Relaxed surfaces of ZnMnS2 (Pmc21)

Miller indices refer to the conventional cell with roughly a = 3.9 Å, b = 6.8 Å, c = 6.4 Å. A slab's termination, or an adsorbate's site, needn't be the most stable one. Unless it was free, the lattice is the bulk crystal's, which may come from another functional.

A (010) slab (8 Mn, 16 S and 8 Zn atoms), relaxed in r2SCAN:
32
Lattice="6.3381 0 0 0 7.6807 0 0 0 25.5901" pbc="T T F"
S 3.936 0 7.009
S 3.936 3.84 7.009
Zn 6.012 0 7.731
Zn 6.012 3.84 7.731
Mn 3.236 1.92 8.192
Mn 3.236 5.761 8.192
S 0.798 1.92 8.292
S 0.798 5.761 8.292
S 3.987 1.92 10.535
S 3.987 5.761 10.535
Mn 0.05 1.92 10.612
Mn 0.05 5.761 10.612
S 0.906 0 11.742
Zn 3.255 0 11.652
S 0.906 3.84 11.742
Zn 3.255 3.84 11.652
S 4.075 0 13.848
S 4.075 3.84 13.848
Zn 0.086 0 13.938
Zn 0.086 3.84 13.938
Mn 3.219 1.92 14.978
Mn 3.219 5.761 14.978
S 0.818 1.92 15.055
S 0.818 5.761 15.055
S 3.967 1.92 17.298
S 3.967 5.761 17.298
Mn 0.067 1.92 17.398
Mn 0.067 5.761 17.398
Zn 2.843 0 17.859
Zn 2.843 3.84 17.859
S 0.767 0 18.581
S 0.767 3.84 18.581

A (120) slab (12 Mn, 24 S and 12 Zn atoms), relaxed in r2SCAN:
48
Lattice="6.3381 0 0 0 10.2188 0 0 0 28.6925" pbc="T T F"
S 0.702 8.057 7.052
S 3.962 5.734 7.475
Mn 2.9 7.781 7.705
Zn 6.075 6.268 7.989
S 0.821 1.59 8.28
Mn 0.093 9.591 8.766
S 3.989 9.535 8.916
Zn 2.906 1.329 8.974
Mn 3.183 5.141 9.622
S 0.774 5.116 9.691
Zn 0.048 2.876 10.004
S 4.03 2.944 10.118
S 0.875 8.844 10.963
Zn 3.222 8.799 11.043
Mn 0.045 6.636 11.418
S 3.971 6.619 11.401
S 0.805 2.239 12.166
Mn 3.206 2.274 12.276
Zn 0.06 0.061 12.608
S 4.049 0.056 12.644
Zn 3.223 5.938 13.513
S 0.882 5.95 13.547
Mn 0.051 3.73 13.898
S 3.986 3.77 13.977
S 0.817 9.568 14.715
Mn 3.22 9.607 14.795
S 4.051 7.387 15.146
Zn 0.054 7.4 15.179
S 0.88 3.062 16.048
Zn 3.23 3.058 16.084
Mn 0.037 0.845 16.416
S 3.974 0.879 16.526
S 0.802 6.719 17.291
Mn 3.214 6.701 17.275
Zn 0.053 4.538 17.649
S 4.044 4.493 17.73
S 0.861 0.174 18.575
Zn 3.217 0.243 18.688
S 3.943 8.221 19.001
Mn 0.014 8.196 19.07
Zn 6.075 1.79 19.719
S 0.82 3.802 19.776
Mn 3.262 3.747 19.927
S 3.99 1.529 20.413
Zn 2.906 7.07 20.704
Mn 6.069 5.556 20.988
S 0.793 7.603 21.217
S 3.871 5.28 21.64

A (100) slab (8 Mn, 16 S and 8 Zn atoms), relaxed in r2SCAN with the first 16 atoms held:
32
Lattice="6.3381 0 0 0 6.7402 0 0 0 27.7213" pbc="T T F"
Mn 6.332 1.12 10.98
S 3.929 1.162 10.98
S 0.76 5.578 10.98
Mn 3.163 5.621 10.98
S 0.826 2.285 12.901
Zn 3.168 2.272 12.901
S 3.995 4.455 12.901
Zn 6.337 4.468 12.901
Mn 6.332 1.12 14.821
S 3.929 1.162 14.821
S 0.76 5.578 14.821
Mn 3.163 5.621 14.821
S 0.826 2.285 16.741
Zn 3.168 2.272 16.741
S 3.995 4.455 16.741
Zn 6.337 4.468 16.741
S 3.892 1.268 7.047
S 0.723 5.472 7.047
Mn 6.099 0.78 7.562
Mn 2.93 5.96 7.562
Zn 3.191 2.262 9.007
Zn 0.022 4.478 9.007
S 0.832 2.28 9.057
S 4.001 4.46 9.057
Mn 0.019 1.124 18.72
S 3.934 1.176 18.668
S 0.765 5.564 18.668
Mn 3.188 5.616 18.72
Zn 2.913 2.639 20.139
Zn 6.081 4.1 20.139
S 0.79 2.204 20.708
S 3.959 4.537 20.709

A (110) slab (16 Mn, 32 S and 16 Zn atoms), relaxed in r2SCAN:
64
Lattice="6.3381 0 0 0 15.515 0 0 0 25.441" pbc="T T F"
S 0.783 3.888 7.002
S 0.669 7.709 7.028
S 0.783 11.646 7.002
S 0.669 15.466 7.028
Mn 2.845 0.009 7.69
Zn 2.863 3.895 7.731
Mn 2.845 7.766 7.69
Zn 2.863 11.653 7.731
Zn 0.083 5.769 8.124
Zn 0.083 13.526 8.124
Mn 0.083 1.931 8.175
S 4.024 5.79 8.244
Mn 0.083 9.689 8.175
S 4.024 13.548 8.244
S 3.98 1.988 8.334
S 3.98 9.746 8.334
S 0.816 5.79 10.423
S 0.816 13.548 10.423
S 0.883 1.983 10.486
Mn 3.217 5.845 10.525
S 0.883 9.741 10.486
Mn 3.217 13.603 10.525
Zn 3.224 1.98 10.58
Zn 3.224 9.738 10.58
Mn 0.072 0.009 11.57
Zn 0.075 3.886 11.559
S 4.063 3.889 11.614
Mn 0.072 7.766 11.57
Zn 0.075 11.644 11.559
S 4.063 11.647 11.614
S 4.001 0.056 11.653
S 4.001 7.814 11.653
S 0.894 0.066 13.827
S 0.832 3.899 13.788
S 0.894 7.823 13.827
S 0.832 11.656 13.788
Zn 3.244 0.069 13.882
Mn 3.241 3.946 13.871
Zn 3.244 7.826 13.882
Mn 3.241 11.704 13.871
Zn 0.055 1.975 14.861
Mn 0.048 5.868 14.916
Zn 0.055 9.732 14.861
Mn 0.048 13.625 14.916
S 4.052 1.972 14.955
S 3.985 5.923 15.018
S 4.052 9.729 14.955
S 3.985 13.68 15.018
S 0.811 1.967 17.107
S 0.811 9.724 17.107
S 0.855 5.922 17.197
S 0.855 13.68 17.197
Mn 3.252 2.024 17.266
Zn 3.252 5.944 17.317
Mn 3.252 9.781 17.266
Zn 3.252 13.702 17.317
Zn 6.032 0.06 17.71
Zn 6.032 7.818 17.71
Mn 6.014 3.947 17.751
Mn 6.014 11.704 17.751
S 3.952 0.067 18.439
S 3.838 4.004 18.413
S 3.952 7.824 18.439
S 3.838 11.761 18.413
